Relaxed structures: Pm-3m HfIr3(111) on Fm-3m Pt(111)

1 cell of HfIr3(111) on 4 of Pt(111), with [01-1] along [10-1]; the film is strained by +0.2% and +0.2% in the plane and +0.1% along its normal. The learned potential PET-MAD placed the film on the substrate, for up to three pairs of terminations. DFT then relaxed up to 6 Å on each side of the interface, with the rest of the substrate held and the rest of the film rigid, and the same atoms of each slab alone.

The interface (6 Hf, 18 Ir and 24 Pt atoms), relaxed in r2SCAN+rVV10:
48
Lattice="5.5655 0 0 -2.7828 4.8199 0 0 0 38.4" pbc="T T F"
Pt 1.393 0.808 6.764
Pt 4.176 0.808 6.764
Pt 0.002 3.218 6.764
Pt 2.785 3.218 6.764
Pt 0.001 1.607 9.056
Pt 2.784 1.607 9.056
Pt -1.39 4.017 9.056
Pt 1.392 4.017 9.056
Pt 0 0 11.307
Pt 2.783 0 11.307
Pt -1.391 2.41 11.307
Pt 1.391 2.41 11.307
Pt 1.385 0.81 13.554
Pt 4.157 0.811 13.555
Pt -0.012 3.23 13.554
Pt 2.771 3.223 13.576
Pt -0.007 1.619 15.78
Pt 1.383 4.029 15.847
Pt 2.778 1.611 15.854
Pt -1.391 4.03 15.854
Pt 0.009 0.006 18.111
Pt -1.384 2.416 18.114
Pt 1.4 2.415 18.111
Pt 2.793 0.005 18.167
Ir 1.374 0.824 20.356
Ir 4.194 0.821 20.352
Ir 0.004 3.204 20.352
Hf 2.785 3.223 20.397
Ir 0.007 0.011 22.602
Hf 2.789 0.009 22.619
Ir -1.387 2.419 22.603
Ir 1.395 2.416 22.602
Hf 0.007 1.615 24.889
Ir 2.791 1.617 24.868
Ir -1.386 4.022 24.868
Ir 1.405 4.021 24.866
Ir 1.407 0.806 27.141
Ir 4.188 0.807 27.14
Ir 0.014 3.219 27.14
Hf 2.797 3.217 27.141
Ir 0.013 0.009 29.409
Hf 2.793 0.001 29.424
Ir -1.374 2.411 29.41
Ir 1.404 2.412 29.41
Hf 0.014 1.609 31.596
Ir 2.799 1.605 31.623
Ir -1.37 4.022 31.623
Ir 1.408 4.018 31.622

The strained slab of Pm-3m HfIr3(111) alone (6 Hf and 18 Ir atoms), relaxed in r2SCAN+rVV10:
24
Lattice="5.5655 0 0 -2.7828 4.8199 0 0 0 25.6" pbc="T T F"
Ir 1.393 0.816 7.215
Ir 4.157 0.799 7.207
Hf 2.793 3.221 7.154
Ir 0.008 3.25 7.208
Hf 2.788 0.011 9.419
Ir -1.402 2.43 9.389
Ir 1.418 2.433 9.392
Ir 2.787 4.806 9.392
Hf 0.013 1.613 11.671
Ir 2.795 1.618 11.666
Ir -1.383 4.021 11.666
Ir 1.405 4.023 11.666
Ir 1.408 0.807 13.935
Ir 4.19 0.808 13.935
Ir 0.016 3.219 13.935
Hf 2.799 3.218 13.935
Ir 0.015 0.009 16.203
Hf 2.795 0.001 16.218
Ir -1.372 2.412 16.205
Ir 1.405 2.412 16.204
Hf 0.016 1.61 18.391
Ir 2.801 1.605 18.418
Ir -1.368 4.022 18.418
Ir 1.41 4.019 18.417
